Relaxed structures from a DFT study of an adlayer of atomic Cl on Co/Si-terminated CoSi2(110)

They can include metastable forms and reference structures, such as a clean host or a free molecule. Learned potentials proposed many of the starting structures, and made any amorphous part.

A slab (Cl12Co30Si60), relaxed in rev-vdW-DF2 with the first 54 atoms held:
102
Lattice="11.3475 0 0 -3.7825 10.6985 0 0 0 22.5" pbc="T T F"
Co 0 0 6
Si 6.935 0.446 6
Si 9.456 1.337 6
Co 5.043 1.783 6
Si 0.63 2.229 6
Si 3.152 3.12 6
Co -1.261 3.566 6
Si 5.674 4.012 6
Si 8.195 4.904 6
Co 3.783 5.349 6
Si -0.63 5.795 6
Si 1.891 6.687 6
Co -2.522 7.132 6
Si 4.413 7.578 6
Si 6.935 8.47 6
Co 2.522 8.915 6
Si -1.891 9.361 6
Si 0.63 10.253 6
Si 1.261 0.446 7.891
Co 8.195 0.892 7.891
Si 3.783 1.337 7.891
Si 6.304 2.229 7.891
Co 1.891 2.675 7.891
Si 8.826 3.12 7.891
Si 0 4.012 7.891
Co 6.935 4.458 7.891
Si 2.522 4.904 7.891
Si 5.043 5.795 7.891
Co 0.63 6.241 7.891
Si 7.565 6.687 7.891
Si -1.261 7.578 7.891
Co 5.674 8.024 7.891
Si 1.261 8.47 7.891
Si 3.782 9.361 7.891
Co -0.63 9.807 7.891
Si 6.304 10.253 7.891
Co 0 0 9.783
Si 6.935 0.446 9.783
Si 9.456 1.337 9.783
Co 5.043 1.783 9.783
Si 0.63 2.229 9.783
Si 3.152 3.12 9.783
Co -1.261 3.566 9.783
Si 5.674 4.012 9.783
Si 8.195 4.904 9.783
Co 3.783 5.349 9.783
Si -0.63 5.795 9.783
Si 1.891 6.687 9.783
Co -2.522 7.132 9.783
Si 4.413 7.578 9.783
Si 6.935 8.47 9.783
Co 2.522 8.915 9.783
Si -1.891 9.361 9.783
Si 0.63 10.253 9.783
Si 1.255 0.415 11.636
Si 3.788 1.368 11.637
Si 6.299 2.198 11.636
Si 8.832 3.151 11.636
Si -0.006 3.982 11.636
Si 2.527 4.934 11.636
Si 5.038 5.764 11.636
Si 7.571 6.717 11.636
Si -1.266 7.547 11.636
Si 1.266 8.5 11.636
Si 3.777 9.33 11.636
Si 6.31 10.284 11.636
Co 8.195 0.891 11.753
Co 1.891 2.675 11.754
Co 6.935 4.457 11.753
Co 0.63 6.24 11.753
Co 5.674 8.024 11.754
Co -0.63 9.807 11.753
Si 6.852 0.391 13.406
Si 9.539 1.392 13.406
Si 0.547 2.175 13.406
Si 3.236 3.175 13.406
Si 5.59 3.957 13.405
Si 8.278 4.958 13.406
Si -0.714 5.74 13.406
Si 1.975 6.74 13.405
Si 4.33 7.524 13.407
Si 7.018 8.524 13.406
Si -1.975 9.307 13.406
Si 0.713 10.307 13.406
Co 0 -0.001 13.599
Co 5.044 1.783 13.6
Co -1.261 3.565 13.6
Co 3.783 5.349 13.599
Co -2.521 7.132 13.6
Co 2.522 8.915 13.6
Cl 9.747 0.391 15.326
Cl 6.644 1.39 15.327
Cl 3.444 2.176 15.327
Cl 0.339 3.172 15.329
Cl 8.486 3.959 15.327
Cl 5.383 4.957 15.326
Cl 2.182 5.74 15.326
Cl -0.92 6.739 15.327
Cl 7.226 7.525 15.327
Cl 4.121 8.522 15.328
Cl 0.921 9.308 15.327
Cl -2.182 10.306 15.327

A slab (Cl12Co30Si60), relaxed in rev-vdW-DF2 with the first 54 atoms held:
102
Lattice="11.3475 0 0 -3.7825 10.6985 0 0 0 22.5" pbc="T T F"
Co 0 0 6
Si 6.935 0.446 6
Si 9.456 1.337 6
Co 5.043 1.783 6
Si 0.63 2.229 6
Si 3.152 3.12 6
Co -1.261 3.566 6
Si 5.674 4.012 6
Si 8.195 4.904 6
Co 3.783 5.349 6
Si -0.63 5.795 6
Si 1.891 6.687 6
Co -2.522 7.132 6
Si 4.413 7.578 6
Si 6.935 8.47 6
Co 2.522 8.915 6
Si -1.891 9.361 6
Si 0.63 10.253 6
Si 1.261 0.446 7.891
Co 8.195 0.892 7.891
Si 3.783 1.337 7.891
Si 6.304 2.229 7.891
Co 1.891 2.675 7.891
Si 8.826 3.12 7.891
Si 0 4.012 7.891
Co 6.935 4.458 7.891
Si 2.522 4.904 7.891
Si 5.043 5.795 7.891
Co 0.63 6.241 7.891
Si 7.565 6.687 7.891
Si -1.261 7.578 7.891
Co 5.674 8.024 7.891
Si 1.261 8.47 7.891
Si 3.782 9.361 7.891
Co -0.63 9.807 7.891
Si 6.304 10.253 7.891
Co 0 0 9.783
Si 6.935 0.446 9.783
Si 9.456 1.337 9.783
Co 5.043 1.783 9.783
Si 0.63 2.229 9.783
Si 3.152 3.12 9.783
Co -1.261 3.566 9.783
Si 5.674 4.012 9.783
Si 8.195 4.904 9.783
Co 3.783 5.349 9.783
Si -0.63 5.795 9.783
Si 1.891 6.687 9.783
Co -2.522 7.132 9.783
Si 4.413 7.578 9.783
Si 6.935 8.47 9.783
Co 2.522 8.915 9.783
Si -1.891 9.361 9.783
Si 0.63 10.253 9.783
Si 1.246 0.457 11.634
Si 6.27 2.255 11.65
Si 2.537 4.892 11.634
Si 5.029 5.806 11.634
Si -1.295 7.604 11.649
Si 1.296 8.443 11.65
Si 6.32 10.241 11.634
Si 3.786 1.342 11.672
Co 1.891 2.674 11.683
Si 8.861 3.094 11.65
Si -0.003 4.007 11.672
Si 7.568 6.691 11.671
Co 5.674 8.024 11.684
Si 3.78 9.356 11.672
Co 8.188 0.9 11.752
Co 6.942 4.449 11.751
Co 0.623 6.249 11.752
Co -0.623 9.798 11.751
Si 6.829 0.442 13.401
Si 9.563 1.323 13.441
Si 0.605 2.173 13.45
Si 5.566 4.024 13.44
Si 8.3 4.906 13.401
Si -0.736 5.792 13.401
Si 1.999 6.673 13.441
Si -1.999 9.374 13.44
Si 0.735 10.255 13.401
Co 0.001 0 13.531
Si 3.176 3.177 13.451
Co 3.783 5.349 13.531
Si 4.389 7.522 13.451
Si 6.959 8.526 13.451
Co 5.015 1.785 13.607
Co -1.233 3.564 13.607
Co 8.798 7.134 13.606
Co 2.549 8.913 13.607
Cl 4.005 0.393 15.318
Cl 9.098 2.33 15.31
Cl 1.893 2.676 15.27
Cl 6.035 3.018 15.309
Cl -0.225 4.957 15.319
Cl 7.79 5.742 15.318
Cl 1.533 7.68 15.311
Cl 5.674 8.025 15.27
Cl -1.531 8.366 15.308
Cl 3.557 10.306 15.319
Cl 0.002 0 15.767
Cl 3.784 5.349 15.766

A slab (Cl12Co30Si60), relaxed in rev-vdW-DF2 with the first 54 atoms held:
102
Lattice="11.3475 0 0 -3.7825 10.6985 0 0 0 22.5" pbc="T T F"
Co 0 0 6
Si 6.935 0.446 6
Si 9.456 1.337 6
Co 5.043 1.783 6
Si 0.63 2.229 6
Si 3.152 3.12 6
Co -1.261 3.566 6
Si 5.674 4.012 6
Si 8.195 4.904 6
Co 3.783 5.349 6
Si -0.63 5.795 6
Si 1.891 6.687 6
Co -2.522 7.132 6
Si 4.413 7.578 6
Si 6.935 8.47 6
Co 2.522 8.915 6
Si -1.891 9.361 6
Si 0.63 10.253 6
Si 1.261 0.446 7.891
Co 8.195 0.892 7.891
Si 3.783 1.337 7.891
Si 6.304 2.229 7.891
Co 1.891 2.675 7.891
Si 8.826 3.12 7.891
Si 0 4.012 7.891
Co 6.935 4.458 7.891
Si 2.522 4.904 7.891
Si 5.043 5.795 7.891
Co 0.63 6.241 7.891
Si 7.565 6.687 7.891
Si -1.261 7.578 7.891
Co 5.674 8.024 7.891
Si 1.261 8.47 7.891
Si 3.782 9.361 7.891
Co -0.63 9.807 7.891
Si 6.304 10.253 7.891
Co 0 0 9.783
Si 6.935 0.446 9.783
Si 9.456 1.337 9.783
Co 5.043 1.783 9.783
Si 0.63 2.229 9.783
Si 3.152 3.12 9.783
Co -1.261 3.566 9.783
Si 5.674 4.012 9.783
Si 8.195 4.904 9.783
Co 3.783 5.349 9.783
Si -0.63 5.795 9.783
Si 1.891 6.687 9.783
Co -2.522 7.132 9.783
Si 4.413 7.578 9.783
Si 6.935 8.47 9.783
Co 2.522 8.915 9.783
Si -1.891 9.361 9.783
Si 0.63 10.253 9.783
Si 1.251 0.443 11.678
Co 8.195 0.891 11.689
Si 3.792 1.339 11.678
Si 6.294 2.226 11.678
Co 1.891 2.674 11.689
Si 8.835 3.122 11.678
Si -0.01 4.009 11.678
Co 6.934 4.457 11.689
Si 2.531 4.906 11.678
Si 5.033 5.792 11.678
Co 0.63 6.24 11.689
Si 7.574 6.689 11.678
Si -1.271 7.575 11.678
Co 5.673 8.023 11.689
Si 1.27 8.472 11.678
Si 3.772 9.359 11.678
Co -0.631 9.807 11.689
Si 6.314 10.255 11.678
Si 6.887 0.428 13.478
Si 9.502 1.354 13.477
Si 0.583 2.211 13.477
Si 3.198 3.137 13.477
Si 5.626 3.994 13.477
Si 8.241 4.92 13.477
Si -0.678 5.777 13.477
Si 1.937 6.703 13.477
Si 4.365 7.561 13.477
Si 6.98 8.486 13.478
Si -1.939 9.344 13.477
Si 0.676 10.269 13.477
Co -0.001 -0.001 13.556
Co 5.043 1.782 13.555
Co -1.262 3.565 13.556
Co 3.782 5.349 13.555
Co -2.522 7.131 13.556
Co 2.521 8.915 13.555
Cl 8.193 0.891 15.262
Cl 1.889 2.675 15.262
Cl 6.932 4.457 15.262
Cl 0.628 6.24 15.262
Cl 5.672 8.024 15.262
Cl -0.633 9.806 15.262
Cl 5.041 1.782 15.754
Cl 10.083 3.564 15.754
Cl 3.781 5.348 15.753
Cl 8.823 7.131 15.754
Cl 2.52 8.915 15.754
Cl 7.562 10.697 15.754

A slab (Cl13Co30Si60), relaxed in rev-vdW-DF2 with the first 54 atoms held:
103
Lattice="11.3475 0 0 -3.7825 10.6985 0 0 0 22.5" pbc="T T F"
Co 0 0 6
Si 6.935 0.446 6
Si 9.456 1.337 6
Co 5.043 1.783 6
Si 0.63 2.229 6
Si 3.152 3.12 6
Co -1.261 3.566 6
Si 5.674 4.012 6
Si 8.195 4.904 6
Co 3.783 5.349 6
Si -0.63 5.795 6
Si 1.891 6.687 6
Co -2.522 7.132 6
Si 4.413 7.578 6
Si 6.935 8.47 6
Co 2.522 8.915 6
Si -1.891 9.361 6
Si 0.63 10.253 6
Si 1.261 0.446 7.891
Co 8.195 0.892 7.891
Si 3.783 1.337 7.891
Si 6.304 2.229 7.891
Co 1.891 2.675 7.891
Si 8.826 3.12 7.891
Si 0 4.012 7.891
Co 6.935 4.458 7.891
Si 2.522 4.904 7.891
Si 5.043 5.795 7.891
Co 0.63 6.241 7.891
Si 7.565 6.687 7.891
Si -1.261 7.578 7.891
Co 5.674 8.024 7.891
Si 1.261 8.47 7.891
Si 3.782 9.361 7.891
Co -0.63 9.807 7.891
Si 6.304 10.253 7.891
Co 0 0 9.783
Si 6.935 0.446 9.783
Si 9.456 1.337 9.783
Co 5.043 1.783 9.783
Si 0.63 2.229 9.783
Si 3.152 3.12 9.783
Co -1.261 3.566 9.783
Si 5.674 4.012 9.783
Si 8.195 4.904 9.783
Co 3.783 5.349 9.783
Si -0.63 5.795 9.783
Si 1.891 6.687 9.783
Co -2.522 7.132 9.783
Si 4.413 7.578 9.783
Si 6.935 8.47 9.783
Co 2.522 8.915 9.783
Si -1.891 9.361 9.783
Si 0.63 10.253 9.783
Si 3.774 1.339 11.63
Si 0.009 4.01 11.63
Si 5.079 5.763 11.598
Si 6.268 10.285 11.598
Si 1.214 0.434 11.707
Co 8.176 0.899 11.691
Si 6.27 2.228 11.663
Co 1.891 2.675 11.675
Si 8.86 3.122 11.663
Co 6.954 4.45 11.691
Si 2.568 4.915 11.707
Si 7.568 6.699 11.652
Si -1.281 7.562 11.692
Co 5.674 8.024 11.718
Si 1.281 8.486 11.692
Si 3.779 9.349 11.652
Co 0.651 6.256 11.804
Co -0.651 9.792 11.804
Si 6.828 0.464 13.405
Si 0.581 2.205 13.436
Si 3.201 3.145 13.436
Si 8.302 4.885 13.405
Si 4.351 7.49 13.407
Si 6.996 8.557 13.407
Co 11.148 0.053 13.537
Si 9.408 1.45 13.506
Co 4.971 1.765 13.541
Co -1.189 3.585 13.541
Si 5.722 3.9 13.506
Co 3.982 5.296 13.537
Si -0.699 5.765 13.496
Si 0.699 10.283 13.496
Si 2.028 6.605 13.571
Co 8.761 7.138 13.579
Co 2.586 8.909 13.579
Si -2.028 9.443 13.571
Cl 7.904 1.149 15.213
Cl 1.891 2.675 15.215
Cl 7.226 4.2 15.213
Cl 7.086 7.413 15.229
Cl 4.261 8.634 15.229
Cl -1.171 6.86 15.311
Cl 1.17 9.188 15.31
Cl 1.578 5.987 15.535
Cl -1.578 10.062 15.535
Cl 10.654 0.113 15.687
Cl 4.891 1.807 15.749
Cl -1.108 3.542 15.749
Cl 4.475 5.235 15.687

A slab (Cl13Co30Si60), relaxed in rev-vdW-DF2 with the first 54 atoms held:
103
Lattice="11.3475 0 0 -3.7825 10.6985 0 0 0 22.5" pbc="T T F"
Co 0 0 6
Si 6.935 0.446 6
Si 9.456 1.337 6
Co 5.043 1.783 6
Si 0.63 2.229 6
Si 3.152 3.12 6
Co -1.261 3.566 6
Si 5.674 4.012 6
Si 8.195 4.904 6
Co 3.783 5.349 6
Si -0.63 5.795 6
Si 1.891 6.687 6
Co -2.522 7.132 6
Si 4.413 7.578 6
Si 6.935 8.47 6
Co 2.522 8.915 6
Si -1.891 9.361 6
Si 0.63 10.253 6
Si 1.261 0.446 7.891
Co 8.195 0.892 7.891
Si 3.783 1.337 7.891
Si 6.304 2.229 7.891
Co 1.891 2.675 7.891
Si 8.826 3.12 7.891
Si 0 4.012 7.891
Co 6.935 4.458 7.891
Si 2.522 4.904 7.891
Si 5.043 5.795 7.891
Co 0.63 6.241 7.891
Si 7.565 6.687 7.891
Si -1.261 7.578 7.891
Co 5.674 8.024 7.891
Si 1.261 8.47 7.891
Si 3.782 9.361 7.891
Co -0.63 9.807 7.891
Si 6.304 10.253 7.891
Co 0 0 9.783
Si 6.935 0.446 9.783
Si 9.456 1.337 9.783
Co 5.043 1.783 9.783
Si 0.63 2.229 9.783
Si 3.152 3.12 9.783
Co -1.261 3.566 9.783
Si 5.674 4.012 9.783
Si 8.195 4.904 9.783
Co 3.783 5.349 9.783
Si -0.63 5.795 9.783
Si 1.891 6.687 9.783
Co -2.522 7.132 9.783
Si 4.413 7.578 9.783
Si 6.935 8.47 9.783
Co 2.522 8.915 9.783
Si -1.891 9.361 9.783
Si 0.63 10.253 9.783
Si 3.8 1.287 11.648
Si 6.28 2.253 11.626
Si 8.827 3.112 11.624
Si -0.005 4.037 11.605
Si 2.562 4.888 11.635
Si 5.041 5.825 11.617
Si 7.576 6.676 11.624
Si -1.285 7.591 11.633
Si 3.756 9.374 11.646
Si 6.314 10.25 11.623
Si 1.237 0.427 11.681
Co 8.171 0.884 11.737
Co 1.903 2.675 11.732
Co 6.936 4.463 11.726
Co 5.676 8.041 11.72
Si 1.278 8.463 11.673
Co 0.666 6.239 11.765
Co -0.662 9.785 11.86
Si 0.502 2.234 13.331
Si 6.82 0.427 13.394
Si 9.5 1.392 13.388
Si 3.267 3.145 13.384
Si 5.6 3.987 13.378
Si 8.302 4.957 13.392
Si -0.654 5.764 13.439
Si 2.043 6.704 13.423
Si 4.364 7.589 13.401
Si 7.068 8.52 13.364
Co 10.072 3.595 13.533
Co 8.81 7.174 13.506
Si 0.711 10.223 13.5
Co 11.272 0.064 13.577
Co 5.05 1.784 13.564
Co 3.836 5.354 13.566
Co 2.551 8.909 13.679
Si -2.015 9.405 13.75
Cl -0.802 7.306 14.926
Cl 4.941 6.606 15.241
Cl 6.362 9.457 15.189
Cl 4.083 0.639 15.323
Cl 0.926 1.495 15.266
Cl 9.04 2.264 15.299
Cl 6.074 3.122 15.293
Cl 2.925 4.043 15.332
Cl -0.074 4.504 15.267
Cl 7.878 5.781 15.343
Cl 3.443 10.329 15.371
Cl 1.926 7.527 15.493
Cl -1.964 9.518 15.995

A slab (Cl13Co30Si60), relaxed in rev-vdW-DF2 with the first 54 atoms held:
103
Lattice="11.3475 0 0 -3.7825 10.6985 0 0 0 22.5" pbc="T T F"
Co 0 0 6
Si 6.935 0.446 6
Si 9.456 1.337 6
Co 5.043 1.783 6
Si 0.63 2.229 6
Si 3.152 3.12 6
Co -1.261 3.566 6
Si 5.674 4.012 6
Si 8.195 4.904 6
Co 3.783 5.349 6
Si -0.63 5.795 6
Si 1.891 6.687 6
Co -2.522 7.132 6
Si 4.413 7.578 6
Si 6.935 8.47 6
Co 2.522 8.915 6
Si -1.891 9.361 6
Si 0.63 10.253 6
Si 1.261 0.446 7.891
Co 8.195 0.892 7.891
Si 3.783 1.337 7.891
Si 6.304 2.229 7.891
Co 1.891 2.675 7.891
Si 8.826 3.12 7.891
Si 0 4.012 7.891
Co 6.935 4.458 7.891
Si 2.522 4.904 7.891
Si 5.043 5.795 7.891
Co 0.63 6.241 7.891
Si 7.565 6.687 7.891
Si -1.261 7.578 7.891
Co 5.674 8.024 7.891
Si 1.261 8.47 7.891
Si 3.782 9.361 7.891
Co -0.63 9.807 7.891
Si 6.304 10.253 7.891
Co 0 0 9.783
Si 6.935 0.446 9.783
Si 9.456 1.337 9.783
Co 5.043 1.783 9.783
Si 0.63 2.229 9.783
Si 3.152 3.12 9.783
Co -1.261 3.566 9.783
Si 5.674 4.012 9.783
Si 8.195 4.904 9.783
Co 3.783 5.349 9.783
Si -0.63 5.795 9.783
Si 1.891 6.687 9.783
Co -2.522 7.132 9.783
Si 4.413 7.578 9.783
Si 6.935 8.47 9.783
Co 2.522 8.915 9.783
Si -1.891 9.361 9.783
Si 0.63 10.253 9.783
Si 3.782 1.397 11.649
Si 6.324 2.221 11.636
Si 8.803 3.133 11.596
Si 2.533 4.909 11.636
Si 5.032 5.789 11.636
Si -1.238 7.566 11.596
Si 1.241 8.478 11.637
Si 3.783 9.301 11.649
Si 1.222 0.458 11.69
Co 8.218 0.861 11.724
Si -0.044 3.984 11.699
Co 6.937 4.466 11.671
Co 0.628 6.233 11.671
Si 7.609 6.714 11.699
Co -0.653 9.838 11.724
Si 6.343 10.241 11.69
Co 1.874 2.679 11.835
Co 5.69 8.02 11.835
Si 6.864 0.365 13.367
Si 9.556 1.395 13.407
Si 5.607 4.036 13.392
Si 1.958 6.663 13.391
Si -1.991 9.304 13.407
Si 0.701 10.334 13.367
Si 3.251 3.178 13.498
Co 9.906 3.583 13.526
Si 8.191 5.001 13.465
Co 3.782 5.349 13.539
Si -0.627 5.698 13.465
Co -2.343 7.116 13.525
Si 4.314 7.521 13.498
Co 0 0 13.61
Co 5.123 1.802 13.565
Si 0.519 2.314 13.63
Si 7.045 8.385 13.63
Co 2.442 8.897 13.565
Cl 6.809 1.442 15.232
Cl 6.717 4.793 15.17
Cl 0.848 5.907 15.17
Cl 0.756 9.258 15.232
Cl 9.729 0.342 15.274
Cl 3.747 2.09 15.327
Cl 3.817 8.609 15.328
Cl -2.164 10.357 15.275
Cl 0.943 2.725 15.657
Cl 9.436 3.66 15.679
Cl -1.871 7.039 15.678
Cl 6.623 7.975 15.658
Cl 3.782 5.349 15.769

A slab (Cl13Co30Si60), relaxed in rev-vdW-DF2 with the first 54 atoms held:
103
Lattice="11.3475 0 0 -3.7825 10.6985 0 0 0 22.5" pbc="T T F"
Co 0 0 6
Si 6.935 0.446 6
Si 9.456 1.337 6
Co 5.043 1.783 6
Si 0.63 2.229 6
Si 3.152 3.12 6
Co -1.261 3.566 6
Si 5.674 4.012 6
Si 8.195 4.904 6
Co 3.783 5.349 6
Si -0.63 5.795 6
Si 1.891 6.687 6
Co -2.522 7.132 6
Si 4.413 7.578 6
Si 6.935 8.47 6
Co 2.522 8.915 6
Si -1.891 9.361 6
Si 0.63 10.253 6
Si 1.261 0.446 7.891
Co 8.195 0.892 7.891
Si 3.783 1.337 7.891
Si 6.304 2.229 7.891
Co 1.891 2.675 7.891
Si 8.826 3.12 7.891
Si 0 4.012 7.891
Co 6.935 4.458 7.891
Si 2.522 4.904 7.891
Si 5.043 5.795 7.891
Co 0.63 6.241 7.891
Si 7.565 6.687 7.891
Si -1.261 7.578 7.891
Co 5.674 8.024 7.891
Si 1.261 8.47 7.891
Si 3.782 9.361 7.891
Co -0.63 9.807 7.891
Si 6.304 10.253 7.891
Co 0 0 9.783
Si 6.935 0.446 9.783
Si 9.456 1.337 9.783
Co 5.043 1.783 9.783
Si 0.63 2.229 9.783
Si 3.152 3.12 9.783
Co -1.261 3.566 9.783
Si 5.674 4.012 9.783
Si 8.195 4.904 9.783
Co 3.783 5.349 9.783
Si -0.63 5.795 9.783
Si 1.891 6.687 9.783
Co -2.522 7.132 9.783
Si 4.413 7.578 9.783
Si 6.935 8.47 9.783
Co 2.522 8.915 9.783
Si -1.891 9.361 9.783
Si 0.63 10.253 9.783
Si 1.297 0.418 11.615
Si 6.335 2.252 11.563
Si 2.491 4.88 11.564
Si 7.529 6.715 11.615
Si 3.835 1.351 11.685
Si 8.828 3.159 11.67
Si -0.002 3.974 11.67
Si 4.992 5.781 11.684
Si -1.277 7.567 11.676
Co 5.641 8.039 11.664
Si 1.299 8.443 11.695
Si 3.745 9.387 11.695
Co -0.597 9.792 11.664
Si 6.32 10.264 11.676
Co 8.17 0.919 11.785
Co 1.93 2.659 11.806
Co 6.896 4.473 11.806
Co 0.655 6.213 11.784
Si 9.601 1.312 13.434
Co 5.265 1.801 13.433
Co 3.562 5.333 13.434
Si -0.774 5.82 13.434
Si 4.289 7.531 13.382
Si 6.936 8.524 13.44
Si -1.893 9.306 13.44
Si 0.755 10.3 13.381
Si 0.586 2.172 13.477
Si 8.241 4.961 13.477
Co 8.7 7.149 13.529
Co -3.657 10.682 13.529
Si 3.32 3.017 13.594
Co -1.26 3.566 13.58
Si 5.507 4.117 13.596
Co 2.522 8.915 13.613
Si 7.021 0.327 13.737
Si 1.805 6.804 13.737
Cl 5.553 8.001 15.175
Cl -0.509 9.83 15.174
Cl 8.761 0.476 15.294
Cl 0.291 3.364 15.252
Cl 8.536 3.768 15.252
Cl 0.065 6.657 15.295
Cl 6.003 1.485 15.511
Cl 2.823 5.647 15.511
Cl 3.021 2.368 15.582
Cl 5.805 4.765 15.584
Cl 8.485 7.184 15.733
Cl -3.441 10.647 15.733
Cl 2.522 8.915 15.837

A slab (Cl15Co30Si60), relaxed in rev-vdW-DF2 with the first 54 atoms held:
105
Lattice="11.3475 0 0 -3.7825 10.6985 0 0 0 22.5" pbc="T T F"
Co 0 0 6
Si 6.935 0.446 6
Si 9.456 1.337 6
Co 5.043 1.783 6
Si 0.63 2.229 6
Si 3.152 3.12 6
Co -1.261 3.566 6
Si 5.674 4.012 6
Si 8.195 4.904 6
Co 3.783 5.349 6
Si -0.63 5.795 6
Si 1.891 6.687 6
Co -2.522 7.132 6
Si 4.413 7.578 6
Si 6.935 8.47 6
Co 2.522 8.915 6
Si -1.891 9.361 6
Si 0.63 10.253 6
Si 1.261 0.446 7.891
Co 8.195 0.892 7.891
Si 3.783 1.337 7.891
Si 6.304 2.229 7.891
Co 1.891 2.675 7.891
Si 8.826 3.12 7.891
Si 0 4.012 7.891
Co 6.935 4.458 7.891
Si 2.522 4.904 7.891
Si 5.043 5.795 7.891
Co 0.63 6.241 7.891
Si 7.565 6.687 7.891
Si -1.261 7.578 7.891
Co 5.674 8.024 7.891
Si 1.261 8.47 7.891
Si 3.782 9.361 7.891
Co -0.63 9.807 7.891
Si 6.304 10.253 7.891
Co 0 0 9.783
Si 6.935 0.446 9.783
Si 9.456 1.337 9.783
Co 5.043 1.783 9.783
Si 0.63 2.229 9.783
Si 3.152 3.12 9.783
Co -1.261 3.566 9.783
Si 5.674 4.012 9.783
Si 8.195 4.904 9.783
Co 3.783 5.349 9.783
Si -0.63 5.795 9.783
Si 1.891 6.687 9.783
Co -2.522 7.132 9.783
Si 4.413 7.578 9.783
Si 6.935 8.47 9.783
Co 2.522 8.915 9.783
Si -1.891 9.361 9.783
Si 0.63 10.253 9.783
Si 1.278 0.42 11.605
Si 8.818 3.15 11.608
Si 0.002 4.015 11.648
Si 2.513 4.939 11.622
Si 5.068 5.779 11.63
Si -1.271 7.581 11.645
Si 3.794 9.35 11.587
Si 6.299 10.245 11.621
Co 8.153 0.903 11.68
Si 3.825 1.316 11.668
Si 6.252 2.232 11.686
Co 1.924 2.669 11.693
Si 7.587 6.664 11.678
Si 1.259 8.488 11.657
Co 0.595 6.23 11.802
Co 5.717 8.04 11.769
Co -0.615 9.825 11.816
Co 6.929 4.428 11.858
Si 6.803 0.335 13.33
Si 9.514 1.377 13.285
Si 0.571 2.164 13.31
Si 3.32 3.181 13.303
Si 4.335 7.582 13.373
Co 11.304 0.017 13.475
Co -1.222 3.514 13.521
Si 8.304 4.867 13.511
Co 3.834 5.316 13.474
Si 1.961 6.726 13.452
Co -2.487 7.11 13.507
Co 2.572 8.866 13.496
Si -1.986 9.375 13.464
Co 5.035 1.728 13.603
Si 7.012 8.482 13.649
Si 5.654 3.95 13.743
Si -0.642 5.708 13.693
Si 0.696 10.159 13.725
Cl 5.026 6.479 15.006
Cl -1.154 8.104 14.992
Cl 9.534 0.334 15.096
Cl 1.385 0.066 15.198
Cl 6.609 1.222 15.235
Cl 3.395 2.262 15.211
Cl 8.671 3.248 15.164
Cl 2.291 5.44 15.168
Cl 0.413 2.949 15.254
Cl 7.907 6.029 15.253
Cl 3.243 8.823 15.624
Cl -0.455 5.637 15.924
Cl 6.793 8.551 15.853
Cl 0.473 10.145 15.9
Cl 5.828 3.967 15.952

A slab (Cl15Co30Si60), relaxed in rev-vdW-DF2 with the first 54 atoms held:
105
Lattice="11.3475 0 0 -3.7825 10.6985 0 0 0 22.5" pbc="T T F"
Co 0 0 6
Si 6.935 0.446 6
Si 9.456 1.337 6
Co 5.043 1.783 6
Si 0.63 2.229 6
Si 3.152 3.12 6
Co -1.261 3.566 6
Si 5.674 4.012 6
Si 8.195 4.904 6
Co 3.783 5.349 6
Si -0.63 5.795 6
Si 1.891 6.687 6
Co -2.522 7.132 6
Si 4.413 7.578 6
Si 6.935 8.47 6
Co 2.522 8.915 6
Si -1.891 9.361 6
Si 0.63 10.253 6
Si 1.261 0.446 7.891
Co 8.195 0.892 7.891
Si 3.783 1.337 7.891
Si 6.304 2.229 7.891
Co 1.891 2.675 7.891
Si 8.826 3.12 7.891
Si 0 4.012 7.891
Co 6.935 4.458 7.891
Si 2.522 4.904 7.891
Si 5.043 5.795 7.891
Co 0.63 6.241 7.891
Si 7.565 6.687 7.891
Si -1.261 7.578 7.891
Co 5.674 8.024 7.891
Si 1.261 8.47 7.891
Si 3.782 9.361 7.891
Co -0.63 9.807 7.891
Si 6.304 10.253 7.891
Co 0 0 9.783
Si 6.935 0.446 9.783
Si 9.456 1.337 9.783
Co 5.043 1.783 9.783
Si 0.63 2.229 9.783
Si 3.152 3.12 9.783
Co -1.261 3.566 9.783
Si 5.674 4.012 9.783
Si 8.195 4.904 9.783
Co 3.783 5.349 9.783
Si -0.63 5.795 9.783
Si 1.891 6.687 9.783
Co -2.522 7.132 9.783
Si 4.413 7.578 9.783
Si 6.935 8.47 9.783
Co 2.522 8.915 9.783
Si -1.891 9.361 9.783
Si 0.63 10.253 9.783
Si 8.77 3.135 11.54
Si 1.249 0.447 11.649
Si -0.031 3.985 11.638
Si 2.508 4.878 11.586
Si 7.575 6.644 11.598
Si -1.245 7.575 11.628
Si 1.247 8.459 11.633
Si 3.792 9.414 11.603
Si 3.825 1.35 11.674
Si 6.294 2.214 11.667
Co 1.891 2.652 11.746
Si 5.019 5.776 11.663
Co 5.68 8.028 11.726
Si 6.346 10.273 11.695
Co 6.882 4.451 11.815
Co 0.588 6.194 11.751
Co -0.588 9.84 11.785
Co 8.278 0.935 11.891
Si 1.935 6.689 13.342
Si 4.3 7.564 13.342
Si 7.067 8.448 13.343
Si 0.485 2.182 13.399
Si 3.221 3.192 13.404
Co 9.979 3.386 13.377
Si -1.918 9.306 13.397
Si 6.878 0.384 13.474
Co 5.077 1.822 13.537
Si 8.241 4.931 13.458
Co 3.727 5.363 13.521
Co -2.485 7.094 13.471
Co 2.504 8.916 13.473
Si -0.707 5.59 13.571
Co -3.721 10.608 13.618
Si 5.597 4.066 13.71
Si 0.686 10.301 13.667
Si 9.553 1.198 13.849
Cl 2.114 4.623 14.951
Cl 8.6 3.634 15.124
Cl 7.478 6.341 15.062
Cl 3.931 9.592 15.054
Cl 6.557 1.546 15.223
Cl 3.606 2.173 15.223
Cl 1.513 7.643 15.161
Cl -1.522 8.277 15.208
Cl 1.008 1.182 15.275
Cl 4.538 6.725 15.284
Cl 6.838 9.218 15.333
Cl -0.502 5.486 15.737
Cl 5.744 4.191 15.933
Cl 0.471 10.22 15.863
Cl 9.401 1.123 16.053
